Relaxed structures from a DFT study of Li on Au's site at the top of the slip by 1/6[11-2] on (111) in Au (Fm-3m)

They can include metastable forms and reference structures, such as a clean host or a free molecule. Learned potentials proposed many of the starting structures, and made any amorphous part.

A guest at one site (Au107Li), relaxed in r2SCAN with the slip held:
108
Lattice="8.7494 -5.0515 0 0 10.1029 0 0.802 0.4631 21.5242" pbc="T T T"
Au 5.836 -1.686 1.138
Au 8.75 -1.684 1.146
Au 4.374 0.842 1.147
Au 7.29 0.842 1.143
Au 2.916 3.367 1.147
Au 5.83 3.366 1.14
Au 8.75 3.37 1.148
Au 1.457 5.897 1.138
Au 4.375 5.893 1.143
Au 7.293 5.893 1.148
Au 2.917 8.42 1.146
Au 1.458 0.842 1.152
Au 8.753 -3.372 3.54
Au 4.379 -0.845 3.523
Au 7.294 -0.844 3.527
Au 2.913 1.682 3.536
Au 5.831 1.683 3.53
Au 8.75 1.686 3.529
Au 1.458 4.215 3.523
Au 4.373 4.208 3.53
Au 7.289 4.208 3.528
Au 2.916 6.738 3.527
Au 5.835 6.734 3.529
Au 1.456 9.266 3.54
Au 7.299 -2.53 5.912
Au 2.899 0.013 5.94
Au 5.831 -0.006 5.908
Au 8.753 -0.001 5.91
Au 1.461 2.504 5.94
Au 4.368 2.522 5.916
Au 7.287 2.528 5.911
Au 5.833 5.047 5.911
Au 2.911 5.053 5.908
Au 1.459 7.586 5.912
Au 4.376 7.581 5.91
Au 8.77 5.064 5.957
Au 5.835 -1.683 8.292
Au 8.773 -1.72 8.292
Li 1.446 0.835 8.296
Au 4.338 0.837 8.292
Au 7.292 0.841 8.291
Au 2.894 3.338 8.292
Au 5.835 3.369 8.294
Au 8.774 3.394 8.291
Au 1.46 5.895 8.292
Au 4.374 5.895 8.291
Au 7.326 5.902 8.291
Au 2.897 8.458 8.292
Au 6.639 -2.905 10.74
Au 2.257 -0.367 10.704
Au 5.175 -0.381 10.739
Au 8.09 -0.382 10.736
Au 0.811 2.138 10.704
Au 3.696 2.134 10.731
Au 6.632 2.15 10.74
Au 2.258 4.672 10.739
Au 5.178 4.669 10.74
Au 8.117 4.687 10.724
Au 0.804 7.202 10.74
Au 3.714 7.198 10.736
Au 5.175 -2.064 13.128
Au 8.088 -2.061 13.138
Au 0.809 0.467 13.119
Au 3.717 0.461 13.128
Au 6.636 0.465 13.129
Au 2.257 2.989 13.128
Au 5.174 2.987 13.121
Au 8.094 2.994 13.127
Au 0.8 5.514 13.128
Au 3.72 5.514 13.129
Au 6.64 5.513 13.127
Au 2.259 8.035 13.138
Au 8.094 -3.747 15.512
Au 3.718 -1.22 15.513
Au 6.63 -1.219 15.52
Au 2.26 1.305 15.509
Au 5.178 1.308 15.514
Au 8.093 1.306 15.515
Au 0.802 3.83 15.513
Au 3.722 3.831 15.514
Au 6.634 3.83 15.511
Au 2.26 6.351 15.52
Au 5.177 6.356 15.515
Au 0.802 8.883 15.512
Au 6.635 -2.905 17.899
Au 2.26 -0.378 17.896
Au 5.174 -0.378 17.901
Au 8.093 -0.379 17.899
Au 0.803 2.146 17.896
Au 3.717 2.146 17.896
Au 6.636 2.149 17.9
Au 2.26 4.67 17.901
Au 5.178 4.672 17.9
Au 8.095 4.674 17.896
Au 0.802 7.199 17.899
Au 3.719 7.198 17.899
Au 5.177 -2.062 20.283
Au 8.095 -2.065 20.283
Au 0.802 0.463 20.285
Au 3.717 0.465 20.287
Au 6.635 0.463 20.283
Au 2.261 2.987 20.287
Au 5.175 2.988 20.283
Au 8.093 2.99 20.284
Au 0.803 5.514 20.283
Au 3.718 5.515 20.283
Au 6.636 5.514 20.284
Au 2.259 8.043 20.283

A guest at one site (Au107Li), relaxed in r2SCAN with the slip held:
108
Lattice="8.7494 -5.0515 0 0 10.1029 0 0.802 0.4631 21.5242" pbc="T T T"
Au 5.833 -1.682 1.149
Au 8.752 -1.685 1.149
Au 1.455 0.84 1.143
Au 7.295 0.839 1.142
Au 8.748 3.367 1.149
Au 1.46 5.892 1.149
Au 4.374 5.898 1.142
Au 7.29 5.893 1.149
Au 2.917 8.422 1.149
Au 4.374 0.846 1.155
Au 2.919 3.366 1.155
Au 5.829 3.365 1.154
Au 8.753 -3.371 3.531
Au 4.375 -0.833 3.532
Au 7.292 -0.838 3.531
Au 8.746 1.681 3.531
Au 1.466 4.205 3.532
Au 7.283 4.205 3.53
Au 2.92 6.734 3.531
Au 5.828 6.734 3.531
Au 1.457 9.265 3.531
Au 2.937 1.696 3.562
Au 5.813 1.695 3.559
Au 4.375 4.187 3.559
Au 7.29 -2.525 5.9
Au 2.936 0.035 5.902
Au 5.81 0.036 5.905
Au 8.747 0 5.903
Au 1.499 2.525 5.902
Li 4.384 2.531 5.912
Au 7.25 2.525 5.904
Au 2.936 5.013 5.905
Au 5.812 5.016 5.904
Au 8.749 5.051 5.902
Au 1.458 7.576 5.9
Au 4.374 7.575 5.903
Au 5.828 -1.682 8.283
Au 8.752 -1.68 8.28
Au 1.465 0.846 8.286
Au 7.28 0.846 8.285
Au 4.369 0.863 8.258
Au 2.932 3.352 8.258
Au 5.823 3.362 8.259
Au 8.753 3.369 8.279
Au 1.457 5.888 8.283
Au 4.373 5.881 8.285
Au 7.294 5.895 8.279
Au 2.921 8.419 8.28
Au 6.637 -2.905 10.736
Au 2.262 -0.381 10.741
Au 5.18 -0.381 10.743
Au 8.095 -0.376 10.736
Au 0.801 2.149 10.741
Au 3.716 2.145 10.729
Au 6.63 2.147 10.738
Au 2.26 4.677 10.743
Au 5.174 4.669 10.738
Au 8.092 4.672 10.736
Au 0.802 7.2 10.736
Au 3.722 7.199 10.736
Au 5.177 -2.066 13.134
Au 8.092 -2.062 13.132
Au 0.802 0.463 13.132
Au 3.719 0.464 13.129
Au 6.635 0.463 13.134
Au 2.262 2.989 13.129
Au 5.177 2.989 13.127
Au 8.094 2.99 13.13
Au 0.799 5.516 13.134
Au 3.718 5.515 13.134
Au 6.636 5.514 13.13
Au 2.261 8.039 13.132
Au 8.094 -3.747 15.517
Au 3.719 -1.221 15.516
Au 6.634 -1.222 15.519
Au 2.262 1.306 15.515
Au 5.176 1.307 15.515
Au 8.091 1.306 15.518
Au 0.802 3.831 15.516
Au 3.72 3.83 15.515
Au 6.634 3.83 15.515
Au 2.259 6.356 15.519
Au 5.177 6.354 15.518
Au 0.802 8.883 15.517
Au 6.635 -2.905 17.901
Au 2.26 -0.378 17.901
Au 5.176 -0.376 17.901
Au 8.094 -0.378 17.902
Au 0.802 2.146 17.901
Au 3.719 2.147 17.904
Au 6.634 2.147 17.905
Au 2.262 4.671 17.901
Au 5.177 4.671 17.905
Au 8.091 4.671 17.901
Au 0.802 7.198 17.901
Au 3.72 7.199 17.902
Au 5.176 -2.059 20.283
Au 8.093 -2.063 20.286
Au 0.798 0.461 20.282
Au 3.718 0.464 20.289
Au 6.635 0.464 20.289
Au 2.261 2.988 20.289
Au 5.177 2.989 20.292
Au 8.093 2.989 20.29
Au 0.805 5.512 20.283
Au 3.719 5.514 20.289
Au 6.635 5.514 20.29
Au 2.26 8.04 20.286

A guest at one site (Au107Li), relaxed in r2SCAN with the slip held:
108
Lattice="8.7494 -5.0515 0 0 10.1029 0 0.802 0.4631 21.5242" pbc="T T T"
Au 5.834 -1.68 1.149
Au 7.288 0.839 1.15
Au 8.748 3.372 1.15
Au 1.462 5.892 1.149
Au 4.371 5.892 1.15
Au 7.294 5.891 1.15
Au 8.758 -1.689 1.152
Au 1.478 0.853 1.178
Au 4.355 0.853 1.177
Au 2.917 3.345 1.177
Au 5.824 3.363 1.151
Au 2.916 8.429 1.152
Au 8.79 -3.367 3.521
Au 4.354 -0.806 3.521
Au 7.291 -0.842 3.521
Li 2.917 1.684 3.523
Au 5.792 1.684 3.522
Au 8.749 1.684 3.521
Au 1.479 4.173 3.521
Au 4.354 4.174 3.522
Au 7.291 4.21 3.521
Au 2.916 6.735 3.521
Au 5.833 6.735 3.521
Au 1.479 9.296 3.521
Au 7.294 -2.523 5.893
Au 2.917 0.022 5.866
Au 5.824 0.005 5.891
Au 8.748 -0.004 5.894
Au 1.478 2.515 5.866
Au 4.356 2.515 5.866
Au 7.288 2.528 5.893
Au 2.916 5.041 5.891
Au 5.834 5.048 5.893
Au 8.759 5.057 5.892
Au 1.462 7.578 5.893
Au 4.37 7.578 5.894
Au 5.83 -1.683 8.283
Au 8.744 -1.683 8.291
Au 1.463 0.845 8.28
Au 4.372 0.844 8.279
Au 7.289 0.843 8.284
Au 2.917 3.364 8.279
Au 5.84 3.372 8.29
Au 8.752 3.369 8.283
Au 1.458 5.891 8.283
Au 4.374 5.891 8.284
Au 7.294 5.895 8.283
Au 2.915 8.413 8.291
Au 6.636 -2.904 10.742
Au 2.26 -0.378 10.74
Au 5.175 -0.379 10.739
Au 8.092 -0.376 10.746
Au 0.803 2.146 10.74
Au 3.719 2.147 10.737
Au 6.636 2.146 10.744
Au 2.259 4.671 10.739
Au 5.176 4.674 10.744
Au 8.092 4.672 10.742
Au 0.803 7.199 10.742
Au 3.721 7.196 10.746
Au 5.177 -2.063 13.136
Au 8.093 -2.062 13.135
Au 0.803 0.464 13.134
Au 3.718 0.465 13.133
Au 6.633 0.463 13.136
Au 2.262 2.988 13.133
Au 5.176 2.988 13.134
Au 8.093 2.99 13.136
Au 0.802 5.515 13.136
Au 3.717 5.513 13.136
Au 6.636 5.514 13.136
Au 2.261 8.04 13.135
Au 8.094 -3.747 15.52
Au 3.718 -1.218 15.519
Au 6.636 -1.22 15.52
Au 2.261 1.305 15.522
Au 5.175 1.305 15.523
Au 8.093 1.305 15.52
Au 0.804 3.829 15.519
Au 3.718 3.829 15.523
Au 6.633 3.83 15.519
Au 2.261 6.357 15.52
Au 5.176 6.356 15.52
Au 0.802 8.883 15.52
Au 6.635 -2.905 17.905
Au 2.26 -0.378 17.907
Au 5.177 -0.378 17.907
Au 8.096 -0.381 17.901
Au 0.803 2.146 17.907
Au 3.718 2.147 17.91
Au 6.635 2.147 17.907
Au 2.261 4.673 17.907
Au 5.177 4.672 17.907
Au 8.09 4.671 17.901
Au 0.802 7.198 17.905
Au 3.718 7.202 17.901
Au 5.177 -2.061 20.292
Au 8.095 -2.063 20.291
Au 0.798 0.461 20.285
Au 3.718 0.466 20.296
Au 6.639 0.461 20.285
Au 2.263 2.987 20.296
Au 5.173 2.987 20.296
Au 8.092 2.988 20.292
Au 0.804 5.513 20.292
Au 3.718 5.519 20.285
Au 6.634 5.514 20.292
Au 2.261 8.042 20.291

A guest at one site (Au107Li), relaxed in r2SCAN with the slip held:
108
Lattice="8.7494 -5.0515 0 0 10.1029 0 0.802 0.4631 21.5242" pbc="T T T"
Au 5.833 -1.684 1.14
Au 8.77 -1.72 1.14
Li 1.459 0.842 1.14
Au 4.334 0.842 1.14
Au 7.291 0.842 1.14
Au 2.896 3.332 1.14
Au 5.833 3.368 1.14
Au 8.77 3.403 1.14
Au 1.458 5.893 1.14
Au 4.375 5.893 1.14
Au 7.332 5.893 1.14
Au 2.895 8.455 1.14
Au 8.769 -3.379 3.485
Au 4.366 -0.837 3.51
Au 7.29 -0.846 3.512
Au 2.897 1.673 3.484
Au 5.83 1.687 3.512
Au 8.753 1.685 3.511
Au 1.458 4.199 3.51
Au 4.376 4.206 3.512
Au 7.3 4.215 3.51
Au 2.912 6.736 3.512
Au 5.836 6.738 3.511
Au 1.458 9.284 3.485
Au 7.287 -2.523 5.9
Au 2.914 0.002 5.889
Au 5.831 0 5.894
Au 8.749 -0.002 5.894
Au 1.458 2.522 5.889
Au 4.379 2.528 5.901
Au 7.293 2.527 5.894
Au 2.916 5.049 5.894
Au 5.834 5.052 5.894
Au 8.753 5.054 5.889
Au 1.459 7.573 5.9
Au 4.373 7.578 5.894
Au 5.829 -1.682 8.292
Au 8.749 -1.684 8.286
Au 1.458 0.842 8.283
Au 4.374 0.842 8.286
Au 7.291 0.842 8.289
Au 2.917 3.367 8.286
Au 5.837 3.37 8.293
Au 8.75 3.368 8.286
Au 1.458 5.89 8.292
Au 4.375 5.893 8.289
Au 7.292 5.894 8.286
Au 2.916 8.419 8.286
Au 6.635 -2.904 10.745
Au 2.26 -0.377 10.743
Au 5.176 -0.378 10.746
Au 8.093 -0.38 10.745
Au 0.803 2.146 10.743
Au 3.718 2.146 10.744
Au 6.635 2.147 10.747
Au 2.261 4.671 10.746
Au 5.177 4.673 10.747
Au 8.094 4.673 10.743
Au 0.802 7.198 10.745
Au 3.717 7.199 10.745
Au 5.177 -2.062 13.138
Au 8.095 -2.064 13.137
Au 0.802 0.463 13.14
Au 3.717 0.464 13.141
Au 6.635 0.462 13.138
Au 2.26 2.987 13.141
Au 5.175 2.988 13.138
Au 8.093 2.989 13.138
Au 0.803 5.515 13.138
Au 3.718 5.515 13.138
Au 6.635 5.514 13.138
Au 2.26 8.043 13.137
Au 8.094 -3.747 15.525
Au 3.719 -1.22 15.525
Au 6.638 -1.223 15.52
Au 2.26 1.305 15.528
Au 5.177 1.305 15.526
Au 8.093 1.305 15.523
Au 0.803 3.831 15.525
Au 3.718 3.831 15.526
Au 6.632 3.829 15.52
Au 2.26 6.36 15.52
Au 5.176 6.356 15.523
Au 0.802 8.883 15.525
Au 6.637 -2.905 17.91
Au 2.26 -0.376 17.914
Au 5.181 -0.381 17.903
Au 8.095 -0.38 17.91
Au 0.805 2.145 17.914
Au 3.715 2.145 17.914
Au 6.634 2.146 17.91
Au 2.26 4.677 17.903
Au 5.175 4.672 17.91
Au 8.089 4.67 17.903
Au 0.803 7.2 17.91
Au 3.718 7.2 17.91
Au 5.178 -2.059 20.292
Au 8.102 -2.068 20.294
Au 0.821 0.474 20.32
Au 3.699 0.474 20.319
Au 6.632 0.46 20.292
Au 2.26 2.966 20.319
Au 5.168 2.984 20.293
Au 8.092 2.993 20.292
Au 0.806 5.513 20.292
Au 3.714 5.513 20.292
Au 6.638 5.512 20.292
Au 2.26 8.051 20.294

A guest at one site (Au107Li), relaxed in r2SCAN with the slip held:
108
Lattice="8.7494 -5.0515 0 0 10.1029 0 0.802 0.4631 21.5242" pbc="T T T"
Au 5.832 -1.688 1.13
Au 8.749 -1.694 1.128
Au 1.439 0.831 1.102
Au 4.372 0.845 1.13
Au 7.295 0.843 1.13
Au 2.917 3.364 1.13
Au 5.842 3.373 1.129
Au 8.749 3.39 1.103
Au 1.454 5.895 1.13
Au 4.378 5.896 1.13
Au 7.311 5.882 1.103
Au 2.907 8.424 1.128
Au 8.749 -3.371 3.507
Au 4.373 -0.841 3.512
Au 7.291 -0.844 3.512
Au 2.92 1.686 3.518
Au 5.834 1.685 3.512
Au 8.75 1.679 3.519
Au 1.458 4.208 3.512
Au 4.376 4.21 3.512
Au 7.295 4.212 3.508
Au 2.915 6.736 3.512
Au 5.829 6.738 3.519
Au 1.455 9.263 3.507
Au 7.291 -2.526 5.897
Au 2.916 0.001 5.896
Au 5.833 0 5.899
Au 8.75 -0.004 5.902
Au 1.458 2.525 5.896
Au 4.378 2.528 5.902
Au 7.291 2.526 5.896
Au 2.917 5.052 5.899
Au 5.833 5.051 5.896
Au 8.75 5.052 5.894
Au 1.458 7.577 5.897
Au 4.372 7.579 5.902
Au 5.832 -1.685 8.291
Au 8.749 -1.686 8.293
Au 1.458 0.842 8.29
Au 4.375 0.842 8.291
Au 7.292 0.842 8.292
Au 2.917 3.367 8.291
Au 5.835 3.369 8.292
Au 8.749 3.369 8.289
Au 1.457 5.893 8.291
Au 4.375 5.894 8.292
Au 7.292 5.892 8.289
Au 2.915 8.42 8.293
Au 6.637 -2.906 10.747
Au 5.176 -0.38 10.747
Au 8.094 -0.379 10.749
Au 3.717 2.146 10.748
Au 6.635 2.147 10.749
Au 2.259 4.673 10.747
Au 5.177 4.672 10.749
Au 0.802 7.201 10.747
Au 3.719 7.199 10.749
Au 2.259 -0.378 10.751
Au 0.802 2.145 10.751
Au 8.093 4.673 10.75
Au 5.18 -2.065 13.138
Au 8.094 -2.063 13.143
Au 0.802 0.463 13.146
Au 3.718 0.463 13.144
Au 6.635 0.463 13.141
Au 2.26 2.989 13.144
Au 5.173 2.987 13.138
Au 8.093 2.99 13.144
Au 0.802 5.518 13.138
Au 3.718 5.514 13.141
Au 6.636 5.514 13.144
Au 2.26 8.041 13.143
Au 8.096 -3.748 15.533
Au 3.722 -1.223 15.521
Au 6.636 -1.222 15.528
Au 2.257 1.303 15.532
Au 5.175 1.304 15.528
Au 8.094 1.307 15.528
Au 0.802 3.835 15.521
Au 3.717 3.83 15.528
Au 6.631 3.828 15.522
Au 2.26 6.358 15.528
Au 5.179 6.356 15.528
Au 0.802 8.886 15.533
Au 6.644 -2.91 17.912
Au 2.241 -0.368 17.937
Au 5.174 -0.382 17.91
Au 8.097 -0.38 17.91
Au 0.802 2.124 17.937
Au 3.71 2.142 17.911
Au 6.634 2.151 17.91
Au 2.256 4.671 17.91
Au 5.18 4.67 17.91
Au 8.112 4.684 17.938
Au 0.802 7.209 17.912
Au 3.72 7.202 17.91
Au 5.177 -2.063 20.282
Au 8.114 -2.099 20.282
Li 0.802 0.463 20.282
Au 3.678 0.463 20.282
Au 6.635 0.463 20.282
Au 2.24 2.953 20.282
Au 5.177 2.989 20.282
Au 8.114 3.024 20.282
Au 0.802 5.515 20.282
Au 3.719 5.514 20.282
Au 6.676 5.515 20.282
Au 2.239 8.076 20.282
